Relaxed structures: I4/mmm In(101) on P63/mmc Ti2AlN(0001)

3 cells of In(101) on 4 of Ti2AlN(0001), with [13-1] along [11-20]; the film is strained by +3.9% and +3.2% in the plane and −6.1% along its normal. The learned potential PET-MAD placed the film on the substrate, for up to three pairs of terminations. DFT then relaxed up to 6 Å on each side of the interface, with the rest of the substrate held and the rest of the film rigid, and the same atoms of each slab alone.

The interface (Al8In15N8Ti16), relaxed in r2SCAN+rVV10:
47
Lattice="5.9503 0 0 -2.9751 5.1531 0 0 0 38.4" pbc="T T F"
Al 0.001 1.715 7.33
Al 2.976 1.715 7.33
Al -1.486 4.291 7.33
Al 1.489 4.291 7.33
Ti 1.487 0.858 9.558
Ti 4.462 0.858 9.558
Ti 0 3.434 9.558
Ti 2.975 3.434 9.558
N 2.974 0.001 10.73
N 5.949 0.001 10.73
N 1.486 2.577 10.73
N 4.462 2.577 10.73
Ti -0.001 1.718 11.891
Ti 2.974 1.718 11.891
Ti -1.489 4.294 11.891
Ti 1.487 4.294 11.891
Al 1.488 0.859 14.097
Al 4.463 0.859 14.097
Al 0 3.435 14.097
Al 2.975 3.435 14.097
Ti 0.007 1.717 16.331
Ti 2.983 1.717 16.336
Ti -1.484 4.295 16.336
Ti 1.494 4.291 16.336
N 2.976 0.001 17.53
N -1.481 2.597 17.492
N 1.507 2.564 17.496
N 2.96 5.147 17.494
Ti 1.452 0.837 18.635
Ti 4.46 0.904 18.633
Ti 0.04 3.421 18.632
Ti 2.976 3.439 18.679
In 2.375 1.777 21.062
In -1.217 3.735 21.064
In 1.848 4.796 21.056
In 0.968 0.11 23.475
In 4.069 1.659 23.481
In 0.906 3.373 23.488
In -0.015 1.683 25.886
In 2.96 3.401 25.886
In -0.015 5.119 25.886
In 1.98 1.66 28.379
In -0.995 3.378 28.379
In 1.98 5.096 28.379
In 3.974 1.656 30.996
In 0.999 3.374 30.996
In -1.976 5.092 30.996

The strained slab of I4/mmm In(101) alone (In15), relaxed in r2SCAN+rVV10:
15
Lattice="5.9503 0 0 -2.9751 5.1531 0 0 0 24" pbc="T T F"
In 4.946 0.004 6.987
In 1.971 1.721 6.985
In -1.003 3.439 6.989
In 1.027 0.097 9.582
In 4.001 1.813 9.582
In 1.028 3.53 9.582
In 2.968 0.033 12.002
In -0.007 1.75 12.002
In 2.968 3.468 12.002
In 4.964 0.01 14.495
In 1.988 1.727 14.495
In -0.987 3.445 14.495
In 1.007 0.006 17.112
In 3.982 1.723 17.112
In 1.007 3.441 17.112
